Relaxed surfaces of Mg3In4 (Cmmm)

Miller indices refer to the conventional cell with roughly a = 3.2 Å, b = 30.7 Å, c = 3.2 Å. A slab's termination, or an adsorbate's site, needn't be the most stable one. Unless it was free, the lattice is the bulk crystal's, which may come from another functional.

A (010) slab (4 In and 3 Mg atoms), relaxed in r2SCAN+rVV10:
7
Lattice="3.1858 0 0 0 3.2721 0 0 0 27.148" pbc="T T F"
In 1.593 0 7.004
Mg 0 1.636 9.198
In 1.593 0 11.393
Mg 0 1.636 13.574
In 1.593 0 15.755
Mg 0 1.636 17.95
In 1.593 0 20.144

A (170) slab (16 In and 12 Mg atoms), relaxed in r2SCAN+rVV10:
28
Lattice="3.1858 0 0 0 19.1818 0 0 0 22.4425" pbc="T T F"
In 1.593 11.92 7.133
In 1.593 1.184 7.241
Mg 0 17.674 7.25
Mg 0 3.867 7.257
In 1.593 6.545 7.258
Mg 0 9.22 7.26
In 1.593 14.985 7.319
In 1.593 10.04 9.821
Mg 0 1.966 9.916
In 1.593 4.649 9.889
Mg 0 7.32 9.912
Mg 0 15.791 9.931
In 1.593 18.484 9.88
In 1.593 13.111 9.961
Mg 0 5.345 12.511
In 1.593 8.024 12.482
Mg 0 13.815 12.53
Mg 0 19.169 12.526
In 1.593 2.651 12.563
In 1.593 11.096 12.621
In 1.593 16.487 12.553
In 1.593 6.15 15.124
In 1.593 0.77 15.202
Mg 0 3.461 15.193
Mg 0 11.916 15.182
In 1.593 14.591 15.184
Mg 0 17.269 15.185
In 1.593 9.215 15.309

A (061) slab (16 In and 12 Mg atoms), relaxed in r2SCAN+rVV10 with the first 14 atoms held:
28
Lattice="3.2721 0 0 -1.636 18.1144 0 0 0 23.82" pbc="T T F"
In 0 8.472 9.876
Mg 1.636 11.099 10.12
In 0 13.765 10.339
Mg 1.636 16.433 10.557
In 1.636 0.988 10.774
Mg 0 3.653 10.994
In 1.636 6.281 11.237
In 0 10.153 12.583
Mg 1.636 12.78 12.826
In 0 15.446 13.046
Mg 0 0 13.263
In 1.636 2.669 13.481
Mg 0 5.334 13.7
In 1.636 7.961 13.944
In 0 6.898 7.193
Mg 1.636 9.512 7.354
In 0 12.112 7.555
Mg 1.636 14.74 7.811
In 0 17.383 8.001
Mg 0 1.919 8.227
In 1.636 4.548 8.431
In 0 11.885 15.389
Mg 1.636 14.514 15.593
In 0 17.165 15.819
Mg 0 1.694 16.009
In 1.636 4.322 16.265
Mg 0 6.921 16.466
In 1.636 9.536 16.627

A (150) slab (16 In and 12 Mg atoms), relaxed in r2SCAN+rVV10 with the first 10 atoms held:
28
Lattice="3.1858 0 0 0 17.427 0 0 0 25.4608" pbc="T T F"
In 1.593 6.423 10.75
Mg 0 3.798 11.208
In 1.593 1.132 11.644
Mg 0 15.891 12.078
In 1.593 13.223 12.512
Mg 0 10.558 12.948
In 1.593 7.933 13.406
In 1.593 4.887 13.639
Mg 0 2.262 14.097
In 1.593 17.023 14.533
Mg 0 13.385 7.276
In 1.593 10.81 7.672
In 1.593 7.838 7.846
Mg 0 5.234 8.33
In 1.593 2.629 8.724
Mg 0 0.022 9.153
In 1.593 14.823 9.508
Mg 0 12.087 10.128
In 1.593 9.441 10.545
Mg 0 14.404 14.92
In 1.593 11.7 15.335
Mg 0 8.961 15.987
In 1.593 6.352 16.33
In 1.593 3.394 16.55
Mg 0 0.816 17.002
In 1.593 15.645 17.424
Mg 0 13.053 17.793
In 1.593 10.456 18.189
